Relaxed structures: Fm-3m BaSe(100) on C2/m Sc2Si2O7(010)

4 cells of BaSe(100) on 3 of Sc2Si2O7(010), with [011] along [001]; the film is strained by +2.4% and −0.3% in the plane and −0.1% along its normal. The learned potential PET-MAD placed the film on the substrate, for up to three pairs of terminations. DFT then relaxed up to 6 Å on each side of the interface, with the rest of the substrate held and the rest of the film rigid, and the same atoms of each slab alone.

The interface (24 Ba, 105 O, 30 Sc, 24 Se and 30 Si atoms), relaxed in r2SCAN+rVV10:
213
Lattice="4.681 0 0 0.3818 19.0594 0 0 0 51.84" pbc="T T F"
O 0.714 1.758 6.564
Sc 3.964 3.176 6.645
O 2.531 4.596 6.561
O 3.962 8.111 6.564
Sc 2.531 9.529 6.645
O 1.098 10.949 6.561
O 2.529 14.464 6.564
Sc 1.098 15.883 6.645
O 4.346 17.302 6.561
O 2.34 0 7.752
O 0.907 6.353 7.752
O 4.155 12.706 7.752
Si 1.558 1.4 7.89
Si 1.691 4.953 7.889
Si 4.806 7.753 7.89
Si 0.258 11.306 7.889
Si 3.373 14.107 7.89
Si 3.506 17.659 7.889
O 2.842 2.424 8.091
O 0.405 3.931 8.092
O 1.409 8.777 8.091
O 3.652 10.284 8.092
O 4.657 15.13 8.091
O 2.219 16.637 8.092
O 0.653 1.441 9.263
O 2.595 4.913 9.264
O 3.901 7.794 9.263
O 1.162 11.266 9.264
O 2.468 14.147 9.263
O 4.41 17.619 9.264
Sc 3.964 3.177 9.67
Sc 2.531 9.531 9.67
Sc 1.098 15.884 9.67
Sc 0 0.001 10.6
Sc 3.248 6.354 10.6
Sc 1.815 12.707 10.6
O 3.315 1.674 10.916
O 4.612 4.68 10.917
O 1.882 8.027 10.916
O 3.179 11.034 10.917
O 0.449 14.381 10.916
O 1.746 17.387 10.917
O 1.155 0.674 12.244
Si 2.374 1.752 12.244
O 1.624 3.177 12.244
Si 0.874 4.601 12.244
O 2.093 5.679 12.244
O 4.403 7.027 12.244
Si 0.941 8.105 12.244
O 0.191 9.53 12.244
Si 4.122 10.954 12.244
O 0.66 12.033 12.244
O 2.97 13.38 12.244
Si 4.189 14.458 12.244
O 3.439 15.883 12.244
Si 2.689 17.307 12.244
O 3.908 18.386 12.244
O 3.303 1.675 13.584
O 4.626 4.678 13.584
O 1.869 8.028 13.584
O 3.193 11.031 13.584
O 0.436 14.381 13.584
O 1.76 17.385 13.584
Sc 0 0 13.864
Sc 3.248 6.353 13.864
Sc 1.815 12.706 13.864
Sc 3.964 3.177 14.872
Sc 2.531 9.53 14.872
Sc 1.098 15.883 14.872
O 0.662 1.502 15.152
O 2.586 4.851 15.152
O 3.91 7.855 15.152
O 1.153 11.204 15.152
O 2.477 14.208 15.152
O 4.401 17.558 15.152
O 2.341 0 16.492
Si 1.591 1.424 16.492
O 2.809 2.503 16.492
O 0.439 3.85 16.492
Si 1.657 4.929 16.492
O 0.907 6.353 16.492
Si 0.158 7.778 16.492
O 1.376 8.856 16.492
O 3.687 10.203 16.492
Si 4.905 11.282 16.492
O 4.155 12.706 16.492
Si 3.406 14.131 16.492
O 4.624 15.209 16.492
O 2.253 16.556 16.492
Si 3.472 17.635 16.492
O 0.662 1.502 17.832
O 2.586 4.851 17.832
O 3.91 7.855 17.832
O 1.153 11.204 17.832
O 2.477 14.208 17.832
O 4.401 17.558 17.832
Sc 3.964 3.177 18.112
Sc 2.531 9.53 18.112
Sc 1.098 15.883 18.112
Sc 0 0 19.12
Sc 3.248 6.353 19.12
Sc 1.815 12.706 19.12
O 3.303 1.675 19.4
O 4.626 4.678 19.4
O 1.869 8.028 19.4
O 3.193 11.031 19.4
O 0.436 14.381 19.4
O 1.76 17.385 19.4
O 1.155 0.674 20.74
Si 2.374 1.752 20.74
O 1.624 3.177 20.74
Si 0.874 4.601 20.74
O 2.093 5.679 20.74
O 4.403 7.027 20.74
Si 0.941 8.105 20.74
O 0.191 9.53 20.74
Si 4.122 10.954 20.74
O 0.66 12.033 20.74
O 2.97 13.38 20.74
Si 4.189 14.458 20.74
O 3.439 15.883 20.74
Si 2.689 17.307 20.74
O 3.908 18.386 20.74
O 3.327 1.669 22.069
O 4.626 4.689 22.066
O 1.876 8.041 22.08
O 3.187 11.018 22.08
O 0.437 14.371 22.066
O 1.736 17.39 22.069
Sc 0 0 22.402
Sc 3.258 6.37 22.352
Sc 1.804 12.688 22.352
Sc 4.01 3.163 23.315
Sc 1.053 15.896 23.315
Sc 2.531 9.529 23.377
O 0.725 1.46 23.73
O 2.644 4.918 23.658
O 3.907 7.801 23.702
O 1.156 11.258 23.702
O 2.42 14.14 23.658
O 4.338 17.598 23.73
O 0.485 3.983 24.828
O 4.578 15.075 24.828
O 2.962 2.453 24.938
O 2.101 16.606 24.938
Si 1.751 4.998 25.009
O 1.349 8.841 24.979
O 3.714 10.217 24.98
Si 3.312 14.059 25.009
Si 1.663 1.452 25.09
Si 4.788 7.762 25.083
Si 0.275 11.296 25.083
Si 3.4 17.606 25.09
O 0.993 6.406 25.225
O 4.07 12.652 25.227
O 2.341 0 25.267
O 2.604 4.71 26.348
O 2.46 14.349 26.348
O 0.883 1.874 26.446
Sc 4.17 3.342 26.399
O 3.858 7.904 26.398
O 1.205 11.153 26.399
Sc 0.894 15.716 26.4
O 4.18 17.183 26.446
Sc 2.531 9.528 26.488
Ba 2.636 12.607 28.348
Ba 2.429 6.449 28.35
Se 4.663 4.314 28.875
Se 0.401 14.741 28.875
Ba 2.215 2.056 29.025
Ba 2.85 16.997 29.026
Se 2.531 9.528 29.068
Se 0.383 19.056 29.204
Ba 0.192 9.527 31.697
Se 2.43 7.018 31.996
Se 2.635 12.034 31.997
Se 2.353 2.365 32.201
Ba 4.737 4.758 32.192
Ba 0.327 14.293 32.193
Se 2.712 16.687 32.202
Ba 0.383 19.056 32.316
Ba 2.389 2.379 35.438
Se 0.096 4.761 35.438
Ba 2.484 7.144 35.438
Se 0.192 9.526 35.438
Ba 2.58 11.908 35.438
Se 0.287 14.291 35.438
Ba 2.675 16.673 35.438
Se 0.383 19.056 35.438
Se 2.389 2.379 38.739
Ba 0.096 4.761 38.739
Se 2.484 7.144 38.739
Ba 0.192 9.526 38.739
Se 2.58 11.908 38.739
Ba 0.287 14.291 38.739
Se 2.675 16.673 38.739
Ba 0.383 19.056 38.739
Se 0.001 0.001 42.042
Ba 2.393 2.385 42.049
Se 0.096 4.765 42.042
Ba 2.489 7.149 42.049
Se 0.191 9.53 42.042
Ba 2.584 11.914 42.049
Se 0.287 14.295 42.042
Ba 2.68 16.679 42.049
Ba 0.003 -0.001 45.263
Se 2.39 2.383 45.288
Ba 0.098 4.764 45.263
Se 2.485 7.148 45.288
Ba 0.194 9.529 45.263
Se 2.58 11.912 45.288
Ba 0.289 14.294 45.263
Se 2.676 16.677 45.288

The strained slab of Fm-3m BaSe(100) alone (24 Ba and 24 Se atoms), relaxed in r2SCAN+rVV10:
48
Lattice="4.681 0 0 0.3818 19.0594 0 0 0 30.24" pbc="T T F"
Ba 2.389 2.372 6.945
Se 0.095 4.756 6.921
Ba 2.485 7.137 6.945
Se 0.191 9.521 6.921
Ba 2.58 11.902 6.945
Se 0.286 14.286 6.921
Ba 2.675 16.666 6.945
Se 0.382 19.051 6.921
Se 2.387 2.374 10.166
Ba 0.095 4.755 10.16
Se 2.482 7.139 10.166
Ba 0.19 9.52 10.16
Se 2.578 11.904 10.166
Ba 0.286 14.285 10.16
Se 2.673 16.669 10.166
Ba 0.381 19.05 10.16
Ba 2.387 2.369 13.469
Se 4.775 4.752 13.469
Ba 2.482 7.134 13.469
Se 4.87 9.517 13.469
Ba 2.578 11.899 13.469
Se 4.966 14.282 13.469
Ba 2.673 16.664 13.469
Se 5.061 19.046 13.469
Se 2.387 2.369 16.77
Ba 4.775 4.752 16.77
Se 2.482 7.134 16.77
Ba 4.87 9.517 16.77
Se 2.578 11.899 16.77
Ba 4.966 14.282 16.77
Se 2.673 16.664 16.77
Ba 5.061 19.046 16.77
Ba 2.391 2.375 20.08
Se 4.775 4.756 20.073
Ba 2.487 7.14 20.08
Se 4.87 9.521 20.073
Ba 2.582 11.905 20.08
Se 4.966 14.286 20.073
Ba 2.678 16.67 20.08
Se 5.061 19.051 20.073
Se 2.388 2.373 23.319
Ba 0.096 4.755 23.294
Se 2.483 7.138 23.319
Ba 0.192 9.519 23.294
Se 2.578 11.903 23.319
Ba 0.287 14.284 23.294
Se 2.674 16.668 23.319
Ba 0.382 19.049 23.294
